Relaxed structures from a DFT study of an O vacancy holding one H in amorphous In-Ga-Zn oxide (In:Ga:Zn = 2:3:1)

They can include metastable forms and reference structures, such as a clean host or a free molecule. Learned potentials proposed many of the starting structures, and made any amorphous part.

A periodic cell (Ga36HIn24O101Zn12, charge +1), relaxed in HSE06:
174
Lattice="12.9451 0 0 0 12.9451 0 0 0 12.9451" pbc="T T T"
Ga 3.444 9.233 0.025
O 0.673 1.178 0.249
In 12.921 3.358 0.168
In 2.919 5.719 0.193
O 9.936 9.387 0.191
O 5.669 0.03 0.59
O 0.519 11.265 0.61
In 7.73 0.248 0.669
O 7.132 3.474 0.652
O 9.296 1.719 0.987
O 1.677 4.159 1.034
O 6.494 6.457 0.958
Zn 5.341 3.369 1.077
O 6.977 9.325 1.448
O 12.478 8.924 1.499
In 2.113 0.75 1.615
O 4.199 4.863 1.642
In 11.149 1.086 1.74
O 3.95 2.201 1.709
O 12.381 6.313 1.711
In 8.115 7.589 1.701
H 12.489 7.937 1.656
Ga 10.665 9.396 1.823
O 8.972 5.317 1.906
O 3.352 9.537 1.868
O 11.907 3.037 2.037
Ga 8.138 2.783 2.066
O 8.452 11.839 2.069
Ga 2.831 3.629 2.417
Ga 12.917 11.198 2.369
O 7.103 1.358 2.48
In 10.915 4.944 2.507
O 11.099 10.985 2.538
In 5.232 0.609 2.601
Ga 1.853 8.376 2.574
Zn 5.511 5.965 2.736
Ga 7.208 10.636 2.688
O 12.887 0.082 2.762
O 9.773 8.183 2.822
O 3.255 12.581 2.925
Ga 3.909 10.8 3.028
Zn 0.775 5.947 3.176
O 5.626 11.442 3.181
O 1.872 2.135 3.273
O 1.089 10.156 3.349
O 6.473 4.26 3.512
O 9.029 3.389 3.585
Zn 0.142 3.016 3.745
Ga 8.219 5.161 3.725
O 7.291 6.797 3.66
O 10.499 0.828 3.756
O 2.244 4.782 3.764
In 9.658 11.879 3.829
O 12.308 4.785 4.065
O 1.269 7.536 4.24
O 8.354 10.306 4.158
O 4.566 6.582 4.376
O 4.899 1.652 4.481
O 9.859 5.926 4.509
Ga 12.434 0.141 4.648
Ga 9.834 7.794 4.627
O 3.402 10.257 4.742
In 2.833 0.882 4.792
Ga 5.606 3.361 4.822
Ga 1.609 10.66 5.041
In 9.334 1.946 5.125
Ga 3.234 5.56 5.091
O 11.374 8.666 5.208
O 1.225 12.439 5.219
O 12.622 1.847 5.252
O 5.993 9.192 5.332
O 11.315 11.748 5.261
O 7.958 0.379 5.353
In 6.165 7.154 5.554
Ga 0.173 8 5.596
O 4.255 4.145 5.776
Ga 7.661 9.898 5.797
In 11.325 5.037 5.949
O 8.523 8.124 5.936
Ga 4.82 10.593 5.918
O 4.194 12.55 6.031
O 6.707 2.825 6.239
In 5.957 0.784 6.293
O 10.062 3.417 6.317
O 0.841 9.63 6.397
O 6.549 11.369 6.395
O 2.332 1.875 6.611
O 7.375 5.61 6.624
O 2.464 6.195 6.655
O 12.633 6.637 6.684
In 11.427 10.252 6.651
Ga 0.532 2.318 6.825
O 0.092 4.079 6.88
O 9.085 10.723 6.983
Ga 8.399 12.518 6.997
O 9.797 0.77 7.225
Ga 8.598 6.809 7.348
Zn 3.659 3.331 7.458
O 10.233 6.074 7.526
Zn 3.151 0.277 7.612
Ga 6.778 4.117 7.587
O 5.487 7.415 7.636
Ga 1.019 5.475 7.666
O 4.325 10.233 7.693
Zn 3.731 6.856 7.886
O 4.656 1.554 8.027
In 9.922 2.747 8.229
O 11.125 8.834 8.247
O 7.079 0.076 8.266
O 12.879 1.414 8.291
Zn 5.771 11.39 8.287
In 2.364 9.861 8.374
O 5.225 4.499 8.535
O 11.89 11.389 8.473
O 2.201 11.904 8.527
O 2.295 4.279 8.579
Ga 11.491 6.96 8.589
O 8.095 7.886 8.719
O 7.986 3.344 8.796
Zn 10.582 12.801 8.784
In 8.98 9.744 8.916
Zn 0.498 12.573 8.853
O 0.276 6.402 9.141
O 3.1 8.046 9.264
In 6.129 8.4 9.293
O 11.269 3.952 9.368
O 6.948 10.355 9.393
O 0.689 9.329 9.509
Ga 11.923 9.924 9.709
O 10.354 1.43 9.83
Ga 4.88 1.5 9.852
O 9.382 11.683 9.874
In 12.305 2.267 10.115
O 3.166 1.968 10.345
Ga 2.45 3.76 10.288
O 10.55 6.62 10.277
In 7.462 12.41 10.311
Ga 5.27 4.57 10.37
In 1.44 7.631 10.471
O 5.311 12.786 10.545
Ga 7.764 2.856 10.583
O 10.197 9.358 10.56
O 5.902 2.829 10.686
O 0.48 0.273 10.76
Ga 10.613 4.851 10.816
O 1.07 3.022 11.215
O 3.655 4.75 11.248
O 8.974 4.046 11.346
O 6.379 5.642 11.303
O 6.366 8.464 11.338
O 8.027 1.213 11.405
O 12.151 10.784 11.438
Ga 1.899 1.223 11.534
Ga 10.236 7.892 11.704
Zn 9.913 1.498 11.881
In 9.929 11.053 11.931
O 11.53 2.377 12.029
O 1.305 6.184 11.961
O 12.162 7.997 12.002
O 1.825 9.089 12.119
O 7.837 11.499 12.205
Ga 4.578 12.323 12.238
Ga 5.766 7.074 12.321
Ga 12.699 12.489 12.324
O 11.608 4.98 12.393
O 4.644 10.494 12.374
O 2.961 0.146 12.596
Ga 0.141 9.59 12.645
Zn 6.602 9.986 12.564
O 8.983 7.006 12.711
O 4.023 7.466 12.703
In 8.004 5.185 12.812
Ga 12.646 6.407 12.818
O 10.922 12.751 12.865

A periodic cell (Ga36HIn24O101Zn12, charge +1), relaxed in r2SCAN:
174
Lattice="12.9451 0 0 0 12.9451 0 0 0 12.9451" pbc="T T T"
In 12.855 3.379 0.08
Ga 3.487 9.313 0.051
O 0.492 1.332 0.192
O 10.332 9.15 0.339
O 5.698 0.231 0.42
Zn 4.881 3.54 0.354
O 12.052 5.286 0.42
O 6.828 3.512 0.536
In 7.771 0.272 0.646
In 2.525 6.208 0.645
O 0.709 11.576 0.59
Ga 12.915 6.916 0.743
O 9.188 1.882 0.893
O 6.477 6.456 0.915
O 1.523 4.095 1.286
O 0.134 9.16 1.431
In 2.009 0.774 1.471
O 3.861 2.258 1.535
O 6.945 9.299 1.453
O 4.022 4.962 1.579
In 8.145 7.581 1.663
In 10.929 1.127 1.832
O 8.911 5.347 1.846
O 11.818 2.985 1.95
H 0.927 4.6 1.859
O 3.128 9.528 1.925
Ga 7.793 2.905 2.015
Ga 11.047 8.894 2.024
O 8.511 11.803 2.007
O 11.724 7.141 2.188
In 10.953 5.085 2.275
Ga 12.86 11.313 2.262
In 5.16 0.696 2.425
O 7.116 1.295 2.536
Ga 2.941 3.61 2.511
O 11.168 10.697 2.503
Zn 5.528 5.889 2.632
Ga 1.516 8.901 2.654
Ga 7.194 10.65 2.655
O 12.72 0.152 2.783
O 3.192 12.616 2.816
O 9.5 8.454 2.977
O 5.559 11.466 3.006
Ga 3.836 10.847 3.054
O 1.863 2.127 3.241
O 6.466 4.183 3.358
O 8.937 3.381 3.458
O 1.013 10.49 3.497
Zn 0.036 2.871 3.574
Ga 8.254 5.157 3.683
O 7.289 6.751 3.663
O 10.349 0.737 3.811
In 9.757 11.656 3.75
O 2.336 4.746 3.897
O 12.264 4.673 3.915
O 1.189 7.75 4.009
Zn 0.772 5.87 4.176
O 8.173 10.446 4.245
O 4.645 6.553 4.297
O 4.859 1.649 4.382
O 9.844 5.916 4.518
Ga 12.323 0.169 4.68
Ga 5.675 3.307 4.74
Ga 9.711 7.77 4.651
In 2.81 0.908 4.771
O 3.324 10.274 4.774
In 9.035 1.967 4.974
Ga 3.46 5.494 5.146
O 12.569 1.899 5.203
Ga 1.583 10.846 5.22
O 11.322 11.675 5.248
O 11.248 8.697 5.254
O 1.148 12.602 5.335
O 5.913 9.194 5.425
O 7.925 0.294 5.475
Ga 0.083 8.178 5.463
In 6.196 7.139 5.553
O 4.462 4.116 5.855
In 11.28 4.939 5.873
Ga 7.57 9.933 5.88
O 6.889 2.752 6.048
O 12.893 6.457 6.037
O 8.411 8.1 5.987
Ga 4.722 10.575 6.019
O 4.065 12.521 5.988
In 5.923 0.655 6.137
O 10.034 3.301 6.192
O 0.769 9.653 6.405
O 6.422 11.399 6.501
O 2.4 2 6.621
O 7.431 5.52 6.601
O 2.566 6.207 6.58
Ga 0.572 2.329 6.724
In 11.288 10.262 6.731
O 0.135 4.087 6.885
O 9.024 10.647 7.071
Ga 8.423 12.484 7.113
O 9.924 0.559 7.357
O 10.321 6.138 7.443
Ga 8.595 6.744 7.352
Ga 6.848 3.978 7.485
Ga 1.068 5.55 7.511
Zn 3.717 3.329 7.565
O 5.45 7.257 7.647
Zn 3.117 0.37 7.697
O 4.863 1.497 7.811
O 4.34 10.187 7.817
In 9.992 2.536 8.088
Zn 3.734 6.569 8.089
O 12.872 1.406 8.159
O 11.06 8.775 8.321
O 2.099 11.82 8.291
In 2.364 9.777 8.445
Zn 5.764 11.381 8.439
O 7.197 12.938 8.449
O 5.31 4.342 8.503
O 11.875 11.33 8.527
O 8.056 3.15 8.67
O 2.506 4.652 8.736
Ga 11.373 6.907 8.746
Zn 0.461 12.566 8.745
O 8.122 7.702 8.824
O 0.226 6.514 8.874
Zn 10.572 12.696 9.018
O 11.221 3.945 9.088
In 9.014 9.575 9.058
O 3.034 7.939 9.278
In 6.098 8.296 9.275
O 6.995 10.227 9.412
Ga 4.973 1.309 9.644
O 0.656 9.321 9.593
O 3.136 1.478 9.717
Ga 11.899 9.906 9.792
O 10.511 1.407 9.936
In 12.416 2.376 9.941
O 9.497 11.478 10.059
Ga 5.335 4.325 10.343
Ga 7.817 2.635 10.446
In 7.558 12.238 10.403
O 5.34 12.595 10.442
O 10.736 6.393 10.469
In 1.328 7.571 10.513
O 5.981 2.573 10.56
Ga 2.349 4.402 10.57
O 0.434 0.377 10.662
Ga 10.495 4.577 10.666
O 10.324 9.173 10.705
Ga 2.043 1.259 11.149
O 1.199 3.015 11.105
O 8.797 4.03 11.204
O 6.253 5.628 11.223
O 6.186 8.45 11.345
O 8.154 1.087 11.393
O 3.925 4.033 11.492
O 1.804 5.849 11.55
O 12.179 10.857 11.521
O 11.317 3.176 11.684
Zn 10.027 1.618 11.909
Ga 10.492 7.73 11.897
O 1.967 9.207 12.013
O 12.496 7.913 12.092
In 10 10.887 12.177
Ga 4.574 12.404 12.168
Ga 5.641 7.014 12.31
O 7.894 11.364 12.304
Ga 12.711 12.65 12.295
O 2.95 0.305 12.439
Ga 0.329 9.748 12.598
Zn 6.574 9.92 12.584
O 4.674 10.614 12.575
In 7.903 5.164 12.741
O 8.982 6.967 12.655
O 10.911 12.899 12.845
O 4 7.542 12.896

A periodic cell (Ga36HIn24O101Zn12, charge +1), relaxed in HSE06:
174
Lattice="12.9451 0 0 0 12.9451 0 0 0 12.9451" pbc="T T T"
Ga 3.475 9.31 0.035
In 12.848 3.348 0.095
O 0.511 1.313 0.229
O 10.344 9.166 0.311
O 5.695 0.201 0.445
Zn 4.879 3.555 0.365
O 12.092 5.267 0.429
O 6.831 3.532 0.549
In 2.523 6.205 0.607
O 0.671 11.536 0.574
In 7.764 0.258 0.652
Ga 12.914 6.927 0.727
O 9.172 1.861 0.891
O 6.482 6.441 0.931
O 1.516 4.085 1.292
O 0.138 9.101 1.394
In 2.075 0.837 1.46
O 6.952 9.296 1.469
O 3.864 2.273 1.554
O 4.007 4.977 1.579
In 8.133 7.574 1.668
In 10.897 1.127 1.849
H 0.915 4.625 1.819
O 8.928 5.313 1.845
O 11.797 2.969 1.945
O 3.128 9.523 1.907
Ga 7.798 2.89 2.008
Ga 11.035 8.879 1.997
O 8.499 11.8 2.014
In 10.968 5.087 2.247
O 11.702 7.131 2.153
Ga 12.847 11.332 2.249
In 5.166 0.687 2.443
O 7.103 1.291 2.514
Ga 2.931 3.633 2.52
O 11.182 10.662 2.515
Ga 1.509 8.897 2.623
Zn 5.523 5.874 2.66
Ga 7.186 10.651 2.666
O 12.663 0.145 2.791
O 3.196 12.627 2.798
O 9.494 8.437 2.959
Ga 3.817 10.85 3.034
O 5.545 11.454 3.001
O 1.868 2.135 3.247
O 6.451 4.187 3.384
O 1.034 10.505 3.434
O 8.902 3.355 3.472
Zn 0.021 2.861 3.568
Ga 8.26 5.139 3.671
O 7.305 6.739 3.653
In 9.769 11.636 3.731
O 10.301 0.724 3.808
O 12.259 4.677 3.889
O 2.362 4.762 3.917
O 1.167 7.757 3.979
Zn 0.786 5.858 4.186
O 8.181 10.45 4.242
O 4.863 1.641 4.385
O 4.674 6.538 4.359
O 9.826 5.906 4.531
Ga 9.691 7.759 4.635
Ga 12.321 0.155 4.684
In 2.803 0.908 4.77
Ga 5.672 3.298 4.759
O 3.309 10.284 4.753
In 9.039 1.961 4.992
O 12.568 1.881 5.2
Ga 3.48 5.476 5.184
Ga 1.558 10.826 5.174
O 11.3 11.681 5.248
O 11.213 8.674 5.251
O 1.148 12.584 5.311
Ga 0.049 8.159 5.427
O 5.907 9.202 5.411
O 7.896 0.324 5.505
In 6.25 7.162 5.542
O 4.441 4.077 5.87
In 11.292 4.938 5.853
Ga 7.559 9.948 5.869
O 12.918 6.446 6.016
O 8.392 8.09 5.98
Ga 4.705 10.59 5.994
O 4.056 12.533 5.973
O 6.875 2.76 6.071
In 5.906 0.66 6.153
O 10.051 3.294 6.193
O 0.667 9.68 6.326
O 6.406 11.399 6.479
O 2.382 1.976 6.607
O 7.421 5.531 6.635
O 2.589 6.193 6.627
Ga 0.564 2.328 6.721
In 11.339 10.253 6.709
O 0.132 4.088 6.843
O 9.015 10.65 7.058
Ga 8.418 12.485 7.111
Ga 8.627 6.73 7.336
O 9.899 0.578 7.367
O 10.351 6.137 7.423
Ga 6.841 3.977 7.503
Zn 3.689 3.337 7.6
Ga 1.089 5.496 7.556
Zn 3.122 0.378 7.687
O 5.549 7.358 7.678
O 4.861 1.471 7.833
O 4.289 10.238 7.779
Zn 3.745 6.951 7.927
In 9.996 2.549 8.091
O 12.867 1.433 8.172
O 11.076 8.786 8.308
Zn 5.805 11.297 8.415
O 2.104 11.887 8.404
O 5.312 4.33 8.517
O 11.868 11.338 8.515
O 7.192 12.883 8.456
In 2.407 9.892 8.61
O 8.066 3.153 8.678
O 2.366 4.481 8.73
Ga 11.376 6.913 8.739
O 8.243 7.676 8.842
Zn 0.428 12.594 8.766
O 0.229 6.518 8.863
In 9.052 9.599 9.018
Zn 10.559 12.706 9.012
O 11.223 3.94 9.101
O 3.02 8.022 9.315
In 6.273 8.193 9.375
O 7.029 10.176 9.416
O 0.647 9.328 9.591
Ga 4.979 1.303 9.665
O 3.156 1.506 9.758
Ga 11.897 9.92 9.783
O 10.526 1.417 9.933
In 12.418 2.388 9.954
O 9.494 11.483 10.054
Ga 5.332 4.328 10.345
In 7.558 12.236 10.406
Ga 7.819 2.642 10.45
O 10.737 6.39 10.461
In 1.302 7.566 10.497
O 5.357 12.601 10.471
O 5.988 2.582 10.562
Ga 2.333 4.369 10.565
O 0.426 0.39 10.688
Ga 10.496 4.576 10.671
O 10.323 9.178 10.684
O 1.185 2.999 11.146
Ga 2.043 1.251 11.156
O 8.796 4.041 11.209
O 6.248 5.643 11.218
O 8.156 1.088 11.379
O 6.246 8.426 11.403
O 3.922 4.048 11.487
O 1.829 5.856 11.508
O 12.168 10.861 11.504
O 11.316 3.178 11.693
Zn 10.029 1.604 11.904
Ga 10.484 7.739 11.877
O 1.96 9.215 11.993
O 12.489 7.903 12.065
In 10.007 10.891 12.149
Ga 4.579 12.396 12.178
Ga 5.64 7.001 12.342
O 7.909 11.372 12.299
Ga 12.709 12.653 12.313
O 2.957 0.301 12.445
O 4.669 10.599 12.549
Ga 0.317 9.746 12.582
Zn 6.581 9.934 12.611
In 7.912 5.166 12.748
O 9 6.958 12.678
O 3.999 7.543 12.887
O 10.913 12.899 12.855
